Computed properties of BaSc4Al5 (P4/mmm)

The starting structure is a guess, made by putting other elements into a known structure and scaling its cell.

Method
We optimised the atoms and lattice with plane-wave r2SCAN in our DFT code, keeping the symmetry. We then ran the hybrid HSE06 (our DFT code) on the result. For comparison we relaxed it with PBEsol (our DFT code) and the machine-learned potential PET-MAD-S 1.6.

Computing times, on virtual CPUs of a shared Intel Xeon server
Method | k-points | One run
r2SCAN (our DFT code) | 9×9×2 | 85 s on 1 CPU
r2SCAN (VASP) | 9×9×2 | not given
PBEsol (our DFT code) | 9×9×2 | 61 s on 1 CPU
r2SCAN+rVV10 (our DFT code) | 9×9×2 | 56 s on 1 CPU
HSE06 (our DFT code) | 9×9×2 | 73 s on 4 CPUs
HSE03 (our DFT code) | 9×9×2 | 82 s on 4 CPUs
PET-MAD-S 1.6 | n/a | under 1 s on 1 CPU
One run is the wall time to compute the 10-atom cell from scratch, at fixed geometry with those k-points, plus any analysis of its bands, orbitals and charges, which differs between methods.

HSE06 tends to make a metal's bands too wide and its moments too large, so a GGA is often nearer to measurement. The density of states is a broadened average over interpolated bands, and can be 20% or more from the value at the Fermi level itself.

Structure
The crystal is tetragonal (P4/mmm). Its primitive cell in extended XYZ format, in Å:
10
Lattice="3.4887 0 0 0 3.4887 0 0 0 17.8221" pbc="T T T"
Al 1.744 1.744 8.911
Al 1.744 1.744 2.532
Al 1.744 1.744 15.29
Al 1.744 1.744 5.676
Al 1.744 1.744 12.146
Sc 0 0 4.052
Sc 0 0 13.77
Sc 0 0 7.298
Sc 0 0 10.524
Ba 0 0 0

Properties
Formation energy (eV/atom): r2SCAN gives −0.384, PBEsol gives −0.367, PET-MAD-S 1.6 gives −0.382
Volume per atom (Å³): r2SCAN gives 21.69, PBEsol gives 21.00, PET-MAD-S 1.6 gives 21.64
Bulk modulus (GPa): PBEsol gives 63, PET-MAD-S 1.6 gives 60
Density of states at E_F (states/eV per atom): r2SCAN gives 0.50, HSE06 gives 0.41, PBEsol gives 0.54
Shear modulus (GPa): PBEsol gives 26, PET-MAD-S 1.6 gives 36
Highest phonon at Γ (cm⁻¹): PBEsol gives 280, PET-MAD-S 1.6 gives 285

It has no band gap in r2SCAN. It has none in HSE06 or HSE03 either.

Stability
At 0 K, PBEsol finds no imaginary vibration at the zone centre, though PET-MAD-S 1.6 finds it unstable, with imaginary vibration in a supercell of 40 atoms (down to 46i cm⁻¹).